Relaxed crystal structures

CoNi2P (P4/nmm), relaxed in r2SCAN+rVV10:
{"group": "P4/nmm", "origin": 2, "cell": {"a": 3.312, "c": 8.006}, "sites": [["Co", "2a", 0.75, 0.25, 0], ["Ni", "2c", 0.25, 0.25, 0.2614], ["Ni", "2c", 0.25, 0.25, 0.5661], ["P", "2c", 0.25, 0.25, 0.8238]]}

CoNi2P (I-4), relaxed in r2SCAN+rVV10:
{"group": "I-4", "cell": {"a": 8.897, "c": 4.307}, "sites": [["Co", "8g", 0.0737, 0.1041, 0.2454], ["Ni", "8g", 0.3645, 0.0336, 0.9772], ["Ni", "8g", 0.166, 0.2197, 0.7543], ["P", "8g", 0.2899, 0.0517, 0.482]]}

CoNi2P (I-4), relaxed in r2SCAN+rVV10:
{"group": "I-4", "cell": {"a": 8.86, "c": 4.257}, "sites": [["Ni", "8g", 0.0783, 0.1089, 0.2434], ["Co", "8g", 0.3659, 0.0316, 0.9779], ["Ni", "8g", 0.1712, 0.2207, 0.7537], ["P", "8g", 0.2886, 0.0454, 0.4846]]}

CoNi2P (Pnma), relaxed in r2SCAN+rVV10:
{"group": "Pnma", "cell": {"a": 6.129, "b": 6.529, "c": 4.348}, "sites": [["Ni", "8d", 0.1763, 0.0592, 0.3883], ["Co", "4c", 0.0241, 0.25, 0.9001], ["P", "4c", 0.8784, 0.25, 0.4207]]}

CoNi2P (P42/n), relaxed in r2SCAN+rVV10:
{"group": "P4_2/n", "origin": 2, "cell": {"a": 8.89, "c": 4.32}, "sites": [["Co", "8g", 0.175, 0.6468, 0.731], ["Ni", "8g", 0.114, 0.2835, 0.5236], ["Ni", "8g", 0.078, 0.5282, 0.2431], ["P", "8g", 0.0402, 0.2973, 0.0214]]}

CoNi2P (P-4), relaxed in r2SCAN+rVV10:
{"group": "P-4", "cell": {"a": 8.864, "c": 4.289}, "sites": [["Co", "4h", 0.0758, 0.1039, 0.2414], ["Ni", "4h", 0.5786, 0.6103, 0.742], ["Co", "4h", 0.3658, 0.0309, 0.9782], ["Ni", "4h", 0.8646, 0.5328, 0.4793], ["Ni", "4h", 0.1677, 0.2184, 0.752], ["Ni", "4h", 0.6696, 0.7206, 0.2513], ["P", "4h", 0.2906, 0.0491, 0.4839], ["P", "4h", 0.7881, 0.5469, 0.9839]]}

Co2NiP (I-4), relaxed in r2SCAN+rVV10:
{"group": "I-4", "cell": {"a": 8.91, "c": 4.261}, "sites": [["Co", "8g", 0.0754, 0.103, 0.2441], ["Co", "8g", 0.3672, 0.0337, 0.9761], ["Ni", "8g", 0.1673, 0.2195, 0.7531], ["P", "8g", 0.2929, 0.0504, 0.4857]]}

CoNi2P (P63cm), relaxed in r2SCAN+rVV10:
{"group": "P6_3cm", "cell": {"a": 6.523, "c": 6.871}, "sites": [["Ni", "2a", 0, 0, 0.321], ["Ni", "4b", "1/3", "2/3", 0.1708], ["Ni", "6c", 0.2665, 0, 0.0668], ["Co", "6c", 0.3913, 0, 0.4098], ["P", "6c", 0.3266, 0, 0.7393]]}

Ni3P (P42/n), relaxed in r2SCAN+rVV10:
{"group": "P4_2/n", "origin": 2, "cell": {"a": 8.856, "c": 4.312}, "sites": [["Ni", "8g", 0.1743, 0.6416, 0.7397], ["Ni", "8g", 0.1143, 0.2816, 0.5265], ["Ni", "8g", 0.0758, 0.5254, 0.2476], ["P", "8g", 0.0361, 0.296, 0.0231]]}

CoNi2P (I-4), relaxed in PBEsol:
{"group": "I-4", "cell": {"a": 8.862, "c": 4.284}, "sites": [["Co", "8g", 0.074, 0.1066, 0.2498], ["Ni", "8g", 0.3655, 0.0329, 0.9784], ["Ni", "8g", 0.1688, 0.2201, 0.7604], ["P", "8g", 0.2865, 0.0486, 0.4819]]}

CoNi2P (C2), relaxed in r2SCAN+rVV10:
{"group": "C2", "cell": {"a": 12.487, "b": 4.308, "c": 19.789, "beta": 108.28}, "sites": [["Co", "4c", 0.0178, 0, 0.0603], ["Co", "4c", 0.0971, 0.4662, 0.0087], ["Co", "4c", 0.1414, 0.2184, 0.891], ["Co", "4c", 0.1871, 0.2243, 0.7779], ["Co", "4c", 0.2005, 0.9922, 0.0172], ["Co", "4c", 0.2339, 0.2711, 0.1323], ["Ni", "4c", 0.0233, 0.7271, 0.4444], ["Ni", "4c", 0.0367, 0.5039, 0.6836], ["Ni", "4c", 0.0394, 0.4935, 0.1288], ["Ni", "4c", 0.0645, 0.7716, 0.7983], ["Ni", "4c", 0.0672, 0.9915, 0.322], ["Ni", "4c", 0.1004, 0.2726, 0.5338], ["Ni", "4c", 0.1282, 0.9963, 0.2036], ["Ni", "4c", 0.1302, 1.0054, 0.6493], ["Ni", "4c", 0.1515, 0.5091, 0.2705], ["Ni", "4c", 0.1808, 0.5082, 0.3959], ["Ni", "4c", 0.2056, 0.9943, 0.463], ["Ni", "4c", 0.233, 0.491, 0.6554], ["P", "4c", 0.0082, 0.2672, 0.778], ["P", "4c", 0.0398, 0.2304, 0.4125], ["P", "4c", 0.1292, 0.7249, 0.9187], ["P", "4c", 0.1593, 0.7686, 0.5558], ["P", "4c", 0.1808, 0.7596, 0.1149], ["P", "4c", 0.2063, 0.733, 0.7463]]}
